Relaxed crystal structures

PbMo3S6 (P-6m2), relaxed in r2SCAN+rVV10:
{"group": "P-6m2", "cell": {"a": 3.186, "c": 22.333}, "sites": [["Pb", "1c", "1/3", "2/3", 0], ["Mo", "2i", "2/3", "1/3", 0.2219], ["Mo", "1d", "1/3", "2/3", 0.5], ["S", "2h", "1/3", "2/3", 0.1521], ["S", "2h", "1/3", "2/3", 0.2915], ["S", "2i", "2/3", "1/3", 0.4305]]}

NH4Mo3S6·NH3 (Pm), relaxed in r2SCAN+rVV10:
{"group": "Pm", "cell": {"a": 5.551, "b": 8.84, "c": 5.567, "beta": 118.48}, "sites": [["Mo", "1a", 0, 0, 0], ["Mo", "1a", 0.308, 0, 0.6366], ["Mo", "1a", 0.6379, 0, 0.3032], ["N", "1b", 0.237, 0.5, 0.6647], ["N", "1b", 0.7009, 0.5, 0.3097], ["H", "1b", 0.2265, 0.5, 0.8417], ["H", "1b", 0.6681, 0.5, 0.1136], ["H", "1b", 0.9249, 0.5, 0.4504], ["H", "2c", 0.3386, 0.405, 0.6606], ["H", "2c", 0.6137, 0.4043, 0.3391], ["S", "2c", 0.3191, 0.1794, 0.3169], ["S", "2c", 0.646, 0.1724, 0.9709], ["S", "2c", 0.9726, 0.1699, 0.6459]]}

NH4Mo5S10·2NH3 (Pm), relaxed in r2SCAN+rVV10:
{"group": "Pm", "cell": {"a": 8.509, "b": 9.098, "c": 5.582, "beta": 109}, "sites": [["Mo", "1a", 0, 0, 0], ["Mo", "1a", 0.1994, 0, 0.5967], ["Mo", "1a", 0.3982, 0, 0.1995], ["Mo", "1a", 0.5977, 0, 0.7977], ["Mo", "1a", 0.799, 0, 0.3945], ["S", "2c", 0, 0.1684, 0.332], ["S", "2c", 0.1987, 0.168, 0.9294], ["S", "2c", 0.3994, 0.1686, 0.5326], ["S", "2c", 0.5975, 0.1683, 0.13], ["S", "2c", 0.7992, 0.1675, 0.7304], ["N", "1b", -0.0135, 0.5, 0.0381], ["N", "1b", 0.3336, 0.5, 0.241], ["N", "1b", 0.785, 0.5, 0.3474], ["H", "1b", 0.1183, 0.5, 0.1294], ["H", "1b", 0.9187, 0.5, 0.169], ["H", "2c", 0.9539, 0.4081, 0.9279], ["H", "1b", 0.388, 0.5, 0.4319], ["H", "2c", 0.3747, 0.4092, 0.1735], ["H", "1b", 0.6659, 0.5, 0.2284], ["H", "2c", 0.7963, 0.4091, 0.4579]]}

NH4Mo5S10·2NH3 (Pm), relaxed in rev-vdW-DF2:
{"group": "Pm", "cell": {"a": 8.444, "b": 9.237, "c": 5.536, "beta": 109.02}, "sites": [["Mo", "1a", 0, 0, 0], ["Mo", "1a", 0.1986, 0, 0.5907], ["Mo", "1a", 0.3973, 0, 0.1968], ["Mo", "1a", 0.5971, 0, 0.7941], ["Mo", "1a", 0.7982, 0, 0.3889], ["S", "2c", -0.0009, 0.1701, 0.3298], ["S", "2c", 0.1979, 0.1683, 0.9247], ["S", "2c", 0.3992, 0.1698, 0.5299], ["S", "2c", 0.5959, 0.169, 0.1255], ["S", "2c", 0.7995, 0.1674, 0.7267], ["N", "1b", -0.0267, 0.5, 0.0291], ["N", "1b", 0.3237, 0.5, 0.2327], ["N", "1b", 0.7737, 0.5, 0.3473], ["H", "1b", 0.1078, 0.5, 0.1221], ["H", "1b", 0.9047, 0.5, 0.1634], ["H", "2c", 0.9399, 0.4084, 0.9168], ["H", "1b", 0.3806, 0.5, 0.4269], ["H", "2c", 0.3639, 0.4095, 0.1618], ["H", "1b", 0.6517, 0.5, 0.2291], ["H", "2c", 0.7871, 0.4094, 0.46]]}

NH4Mo7S14·3NH3 (P3), relaxed in r2SCAN+rVV10:
{"group": "P3", "cell": {"a": 8.491, "c": 9.309}, "sites": [["Mo", "1a", 0, 0, 0], ["Mo", "3d", 0.2851, 0.8569, 0.0003], ["Mo", "3d", 0.7139, 0.1437, 0.0003], ["S", "1c", "2/3", "1/3", 0.1662], ["S", "1c", "2/3", "1/3", 0.8346], ["S", "3d", 0.2382, 0.0485, 0.1649], ["S", "3d", 0.2394, 0.0486, 0.8358], ["S", "3d", 0.5235, 0.9053, 0.1648], ["S", "3d", 0.5236, 0.9051, 0.8353], ["N", "1a", 0, 0, 0.5224], ["N", "3d", 0.2569, 0.8754, 0.4915], ["H", "1a", 0, 0, 0.6319], ["H", "3d", 0.0902, 0.9555, 0.4916], ["H", "3d", 0.251, 0.8089, 0.5839], ["H", "3d", 0.3854, 0.9823, 0.483], ["H", "3d", 0.2383, 0.7905, 0.4082]]}

(NH4)2Mo7S14·2NH3 (Pm), relaxed in r2SCAN+rVV10:
{"group": "Pm", "cell": {"a": 5.57, "b": 8.871, "c": 11.531, "beta": 103.54}, "sites": [["Mo", "1a", 0, 0, 0], ["Mo", "1a", 0.1236, 0, 0.2712], ["Mo", "1a", 0.2528, 0, 0.5601], ["Mo", "1a", 0.3821, 0, 0.8436], ["Mo", "1a", 0.5166, 0, 0.1319], ["Mo", "1a", 0.6857, 0, 0.4173], ["Mo", "1a", 0.8223, 0, 0.7017], ["N", "1b", 0.2775, 0.5, 0.6035], ["N", "1b", 0.3806, 0.5, 0.8415], ["N", "1b", 0.5595, 0.5, 0.1411], ["N", "1b", 0.6766, 0.5, 0.379], ["H", "1b", 0.2167, 0.5, 0.8662], ["H", "1b", 0.3396, 0.5, 0.741], ["H", "1b", 0.3717, 0.5, 0.1165], ["H", "1b", 0.4367, 0.5, 0.575], ["H", "1b", 0.6133, 0.5, 0.2415], ["H", "1b", 0.8627, 0.5, 0.4096], ["H", "2c", 0.1803, 0.4062, 0.5701], ["H", "2c", 0.4766, 0.4046, 0.8746], ["H", "2c", 0.6091, 0.4062, 0.411], ["H", "2c", 0.6236, 0.4044, 0.1085], ["S", "2c", 0.0559, 0.1761, 0.8462], ["S", "2c", 0.2096, 0.1877, 0.1354], ["S", "2c", 0.352, 0.1736, 0.4175], ["S", "2c", 0.4915, 0.1718, 0.7036], ["S", "2c", 0.6416, 0.1697, 0.9886], ["S", "2c", 0.7816, 0.1699, 0.2713], ["S", "2c", 0.92, 0.174, 0.5594]]}

NH4Mo6S12·3NH3 (P1), relaxed in r2SCAN+rVV10:
{"group": "P1", "cell": {"a": 6.433, "b": 8.509, "c": 9.284, "alpha": 89.66, "beta": 90.28, "gamma": 100.92}, "sites": [["Mo", "1a", 0, 0, 0], ["Mo", "1a", 0.4985, 0.0006, 0.0004], ["Mo", "1a", 0.3331, 0.3342, 0.0001], ["Mo", "1a", 0.8342, 0.3346, 0.0005], ["Mo", "1a", 0.166, 0.6666, -0.0002], ["Mo", "1a", 0.6681, 0.6673, 0.0002], ["S", "1a", 0.2774, 0.1115, 0.165], ["S", "1a", 0.7781, 0.1101, 0.1649], ["S", "1a", 0.6119, 0.4438, 0.1653], ["S", "1a", 0.113, 0.4445, 0.1653], ["S", "1a", 0.4447, 0.7768, 0.1643], ["S", "1a", 0.9466, 0.7774, 0.1653], ["S", "1a", 0.2769, 0.1136, 0.8354], ["S", "1a", 0.7752, 0.1128, 0.8361], ["S", "1a", 0.6105, 0.4458, 0.8352], ["S", "1a", 0.1106, 0.4459, 0.8347], ["S", "1a", 0.4435, 0.7789, 0.8354], ["S", "1a", 0.9439, 0.7784, 0.835], ["N", "1a", -0.0113, 0.0059, 0.5202], ["N", "1a", 0.4281, 0.0013, 0.4917], ["N", "1a", 0.8873, 0.3249, 0.4918], ["N", "1a", 0.7009, 0.7017, 0.4939], ["H", "1a", -0.017, 0.0076, 0.63], ["H", "1a", 0.1469, 0.0019, 0.4933], ["H", "1a", 0.9447, 0.1117, 0.4856], ["H", "1a", 0.8826, 0.903, 0.4884], ["H", "1a", 0.4789, 0.9611, 0.5865], ["H", "1a", 0.5105, 0.1144, 0.4772], ["H", "1a", 0.4746, 0.9346, 0.4118], ["H", "1a", 0.8118, 0.3471, 0.5833], ["H", "1a", 1.0314, 0.3984, 0.493], ["H", "1a", 0.8071, 0.3587, 0.406], ["H", "1a", 0.6044, 0.6838, 0.5814], ["H", "1a", 0.7996, 0.6221, 0.5036], ["H", "1a", 0.6099, 0.6684, 0.4054]]}

NH4Mo6S12·3NH3 (Pc), relaxed in r2SCAN+rVV10:
{"group": "Pc", "cell": {"a": 8.515, "b": 9.299, "c": 12.862, "beta": 100.93}, "sites": [["Mo", "2a", 0, 0, 0], ["Mo", "2a", 0.0005, -0.0003, 0.2492], ["Mo", "2a", 0.3341, -0.0002, 0.1665], ["Mo", "2a", 0.3345, -0.0006, 0.4171], ["Mo", "2a", 0.6666, 0, 0.083], ["Mo", "2a", 0.6672, -0.0007, 0.334], ["S", "2a", 0.1124, 0.1644, 0.1384], ["S", "2a", 0.112, 0.1635, 0.388], ["S", "2a", 0.4449, 0.1644, 0.3057], ["S", "2a", 0.4453, 0.165, 0.0562], ["S", "2a", 0.7777, 0.1638, 0.2223], ["S", "2a", 0.7774, 0.1645, 0.4724], ["S", "2a", 0.1127, 0.8354, 0.1388], ["S", "2a", 0.1109, 0.8353, 0.3886], ["S", "2a", 0.4447, 0.8349, 0.3055], ["S", "2a", 0.4451, 0.8351, 0.0557], ["S", "2a", 0.7779, 0.8355, 0.2218], ["S", "2a", 0.7786, 0.8348, 0.4729], ["N", "2a", 0.0043, 0.5224, 0.9943], ["N", "2a", 0.0007, 0.4904, 0.2141], ["N", "2a", 0.3229, 0.4906, 0.9434], ["N", "2a", 0.7013, 0.4913, 0.8504], ["H", "2a", 0.0068, 0.632, 0.9914], ["H", "2a", 0.0004, 0.4952, 0.0734], ["H", "2a", 0.1098, 0.488, 0.9722], ["H", "2a", 0.901, 0.491, 0.9412], ["H", "2a", 0.9621, 0.5837, 0.2421], ["H", "2a", 0.1137, 0.4737, 0.2547], ["H", "2a", 0.9332, 0.4094, 0.2354], ["H", "2a", 0.3537, 0.5852, 0.9129], ["H", "2a", 0.3967, 0.4774, 0.0146], ["H", "2a", 0.3479, 0.4092, 0.8963], ["H", "2a", 0.673, 0.5848, 0.8102], ["H", "2a", 0.6205, 0.4795, 0.8987], ["H", "2a", 0.6798, 0.4095, 0.7971]]}

NH4Mo6S12·3NH3 (Pm), relaxed in r2SCAN+rVV10:
{"group": "Pm", "cell": {"a": 6.425, "b": 9.286, "c": 8.509, "beta": 100.81}, "sites": [["Mo", "1a", 0, 0, 0], ["Mo", "1a", 0.4995, 0, -0.0016], ["Mo", "1a", 0.3341, 0, 0.3325], ["Mo", "1a", 0.8348, 0, 0.3326], ["Mo", "1a", 0.1695, 0, 0.6673], ["Mo", "1a", 0.6649, 0, 0.6661], ["S", "2c", 0.2776, 0.165, 0.1109], ["S", "2c", 0.7773, 0.1649, 0.1103], ["S", "2c", 0.6121, 0.1649, 0.4431], ["S", "2c", 0.1131, 0.1642, 0.445], ["S", "2c", 0.4448, 0.1657, 0.7774], ["S", "2c", 0.9443, 0.1643, 0.7768], ["N", "1b", 0.0282, 0.5, -0.0279], ["N", "1b", 0.4668, 0.5, -0.0155], ["N", "1b", 0.9404, 0.5, 0.2876], ["N", "1b", 0.6372, 0.5, 0.6598], ["H", "1b", 0.196, 0.5, -0.0253], ["H", "1b", 0.9948, 0.5, 0.0897], ["H", "2c", 0.9618, 0.4111, 0.912], ["H", "1b", 0.5237, 0.5, 0.8798], ["H", "2c", 0.5293, 0.4117, 0.0467], ["H", "1b", 0.7836, 0.5, 0.2923], ["H", "2c", 1.0034, 0.4116, 0.3495], ["H", "1b", 0.4827, 0.5, 0.6042], ["H", "2c", 0.7022, 0.4119, 0.617]]}

NH4Mo3S6·NH3 (P1), relaxed in r2SCAN+rVV10:
{"group": "P1", "cell": {"a": 6.438, "b": 8.536, "c": 8.849, "alpha": 89.69, "beta": 90.31, "gamma": 100.86}, "sites": [["Mo", "1a", 0.0299, 0.012, 0], ["Mo", "1a", 0.491, 0.0126, -0.0001], ["Mo", "1a", 0.3431, 0.3304, 0.0002], ["Mo", "1a", 0.8401, 0.3336, -0.0001], ["Mo", "1a", 0.1754, 0.6681, 0], ["Mo", "1a", 0.6705, 0.6517, -0.0001], ["S", "1a", 0.288, 0.1187, 0.186], ["S", "1a", 0.7865, 0.1089, 0.1694], ["S", "1a", 0.62, 0.4377, 0.1785], ["S", "1a", 0.1206, 0.4447, 0.1725], ["S", "1a", 0.4585, 0.7808, 0.1705], ["S", "1a", 0.9504, 0.7803, 0.1685], ["S", "1a", 0.2858, 0.121, 0.8142], ["S", "1a", 0.7847, 0.1105, 0.8305], ["S", "1a", 0.6172, 0.4391, 0.8214], ["S", "1a", 0.119, 0.4463, 0.8277], ["S", "1a", 0.4556, 0.782, 0.8291], ["S", "1a", 0.9483, 0.782, 0.8314], ["N", "1a", 0.5487, 0.0093, 0.5084], ["N", "1a", 0.958, -0.0086, 0.4977], ["N", "1a", 0.3573, 0.5682, 0.4933], ["N", "1a", 0.9409, 0.5688, 0.5018], ["H", "1a", 0.7217, 0.0027, 0.5009], ["H", "1a", 0.4789, 0.9289, 0.5881], ["H", "1a", 0.5325, 0.1187, 0.5465], ["H", "1a", 0.4759, -0.0108, 0.4054], ["H", "1a", 1.0021, 0.9415, 0.5947], ["H", "1a", 0.0476, 0.1024, 0.4883], ["H", "1a", -0.0081, -0.0721, 0.4068], ["H", "1a", 0.1825, 0.5655, 0.498], ["H", "1a", 0.4191, 0.6398, 0.4042], ["H", "1a", 0.3861, 0.4569, 0.4737], ["H", "1a", 0.4258, 0.6093, 0.5939], ["H", "1a", 0.8947, 0.6187, 0.4055], ["H", "1a", 0.8561, 0.4562, 0.51], ["H", "1a", 0.9049, 0.6301, 0.5936]]}

NH4Mo3S6·NH3 (P-1), relaxed in r2SCAN+rVV10:
{"group": "P-1", "cell": {"a": 9.792, "b": 6.574, "c": 8.806, "alpha": 85.03, "beta": 90.85, "gamma": 60.29}, "sites": [["Mo", "2i", 0.0152, 0.1963, 0.9927], ["Mo", "2i", 0.3403, 0.1942, 0.9908], ["Mo", "2i", 0.6945, 0.2001, 0.9953], ["S", "2i", 0.1246, 0.8811, 0.1971], ["S", "2i", 0.4579, 0.878, 0.188], ["S", "2i", 0.7974, 0.8836, 0.198], ["S", "2i", 0.1215, 0.3904, 0.1485], ["S", "2i", 0.4532, 0.3869, 0.1417], ["S", "2i", 0.792, 0.3928, 0.155], ["N", "2i", 0.6607, 0.2456, 0.4717], ["N", "2i", 0.7235, 0.5961, 0.513], ["H", "2i", 0.6838, 0.3894, 0.4905], ["H", "2i", 0.6188, 0.2008, 0.5676], ["H", "2i", 0.7636, 1.1029, 0.4485], ["H", "2i", 0.5832, 0.2926, 0.3769], ["H", "2i", 0.6808, 0.6845, 0.6061], ["H", "2i", 0.8426, 0.5189, 0.528], ["H", "2i", 0.6899, 0.7128, 0.4175]]}
